Relaxed structures from a DFT study of one Li atom on free-standing pristine monolayer 1T-HfSe2

They can include metastable forms and reference structures, such as a clean host or a free molecule. Learned potentials proposed many of the starting structures, and made any amorphous part.

A slab (Hf16LiSe32, net moment 1 μB), relaxed in r2SCAN+rVV10:
49
Lattice="15.019 0 0 -7.5095 13.0068 0 0 0 17" pbc="T T F"
Se 0.956 2.708 6.331
Se 12.187 2.715 6.349
Se -0.937 5.96 6.339
Se -2.819 9.216 6.337
Se 0.944 9.219 6.35
Se 4.704 9.199 6.336
Se 8.442 9.201 6.348
Se -4.686 12.484 6.334
Se 2.808 12.486 6.339
Se 6.573 12.469 6.343
Se 4.713 2.724 6.369
Se 8.432 2.72 6.356
Se 6.572 5.945 6.358
Se 2.827 5.958 6.363
Se 10.313 5.957 6.362
Se -0.939 12.482 6.362
Hf -0.937 1.664 7.845
Hf -6.546 11.361 7.841
Hf 4.66 11.368 7.84
Hf 2.851 1.65 7.892
Hf 6.568 1.624 7.949
Hf 10.275 1.652 7.894
Hf -2.82 4.888 7.902
Hf 0.938 4.893 7.907
Hf 4.683 4.874 7.944
Hf 8.451 4.882 7.949
Hf -4.684 8.126 7.906
Hf -0.946 8.13 7.895
Hf 2.804 8.126 7.907
Hf 6.563 8.074 7.893
Hf -2.809 11.383 7.905
Hf 0.922 11.374 7.906
Se -0.944 3.78 9.45
Se -4.71 10.303 9.448
Se 2.823 10.303 9.449
Se 0.946 0.547 9.456
Se 4.679 0.533 9.487
Se 8.455 0.534 9.474
Se 12.195 0.542 9.466
Se 2.804 3.788 9.484
Se 6.564 3.793 9.493
Se 10.336 3.788 9.484
Se -2.816 7.046 9.462
Se 0.933 7.045 9.474
Se 4.69 7.057 9.474
Se 8.445 7.057 9.485
Se -0.941 10.293 9.471
Se 6.57 10.293 9.462
Li 6.572 12.468 10.669

A slab (Hf16LiSe32, net moment 1 μB), relaxed in r2SCAN+rVV10:
49
Lattice="15.019 0 0 -7.5095 13.0068 0 0 0 17" pbc="T T F"
Se 6.531 12.491 6.247
Se 0.936 2.699 6.3
Se 4.721 2.721 6.325
Se 8.445 2.712 6.335
Se 12.172 2.719 6.323
Se 6.579 5.938 6.322
Se 10.313 5.936 6.318
Se -0.947 5.961 6.314
Se 2.821 5.96 6.315
Se -2.829 9.221 6.302
Se 0.937 9.225 6.317
Se 4.702 9.221 6.304
Se 8.446 9.17 6.256
Se -4.658 12.493 6.251
Se -0.922 12.491 6.318
Se 2.796 12.492 6.32
Hf 8.441 11.378 7.642
Hf 2.841 1.647 7.84
Hf 14.048 1.652 7.84
Hf 6.561 8.086 7.843
Hf 10.329 8.092 7.84
Hf -2.781 11.404 7.84
Hf 4.654 11.403 7.842
Hf 6.582 1.635 7.913
Hf 10.31 1.631 7.91
Hf -2.817 4.878 7.882
Hf 0.936 4.885 7.86
Hf 4.685 4.875 7.884
Hf 8.447 4.866 7.913
Hf -0.941 8.13 7.861
Hf 2.813 8.133 7.862
Hf 0.934 11.377 7.884
Se 0.938 0.506 9.372
Se 4.669 0.527 9.441
Se 12.223 0.528 9.441
Se -0.936 3.782 9.425
Se 2.81 3.783 9.424
Se 0.937 7.043 9.432
Se -2.823 7.054 9.421
Se 4.699 7.055 9.423
Se 8.446 7.068 9.441
Se -4.726 10.315 9.373
Se -0.95 10.297 9.423
Se 2.826 10.297 9.426
Se 6.603 10.318 9.373
Se 8.449 0.53 9.458
Se 6.559 3.797 9.463
Se 10.336 3.798 9.459
Li -6.568 11.377 10.753

A slab (Hf16LiSe32, net moment 1 μB), relaxed in r2SCAN+rVV10:
49
Lattice="15.019 0 0 -7.5095 13.0068 0 0 0 17" pbc="T T F"
Se 4.672 2.73 6.331
Se 2.776 5.98 6.349
Se -2.863 9.223 6.347
Se 0.896 9.238 6.338
Se 4.657 9.239 6.35
Se 8.42 9.222 6.331
Se -4.729 12.486 6.348
Se -0.971 12.5 6.346
Se 0.88 2.734 6.352
Se 8.429 2.744 6.368
Se 12.15 2.74 6.356
Se -0.989 5.977 6.367
Se 6.544 5.977 6.364
Se 10.287 5.962 6.368
Se 2.778 12.501 6.367
Se 6.521 12.503 6.351
Hf 2.778 1.685 7.843
Hf -2.826 11.386 7.85
Hf 8.377 11.384 7.843
Hf 6.575 1.675 7.893
Hf 13.993 1.677 7.901
Hf 0.899 4.914 7.91
Hf 4.655 4.913 7.908
Hf -0.97 8.145 7.909
Hf 6.52 8.144 7.908
Hf 10.285 8.102 7.894
Hf 2.773 8.154 7.898
Hf 0.908 11.401 7.909
Hf 4.641 11.396 7.91
Hf 10.285 1.644 7.952
Hf 8.405 4.903 7.95
Hf 12.167 4.904 7.952
Se 0.894 0.568 9.472
Se 4.66 0.572 9.459
Se 8.394 0.56 9.493
Se 12.171 0.557 9.481
Se -0.968 3.813 9.482
Se 2.774 3.806 9.452
Se 6.518 3.812 9.479
Se 10.281 3.819 9.496
Se -2.859 7.083 9.493
Se 0.9 7.07 9.469
Se 4.65 7.071 9.479
Se 8.405 7.082 9.478
Se -4.736 10.312 9.461
Se -0.993 10.328 9.454
Se 2.775 10.317 9.469
Se 6.54 10.328 9.452
Li -4.731 12.488 10.669
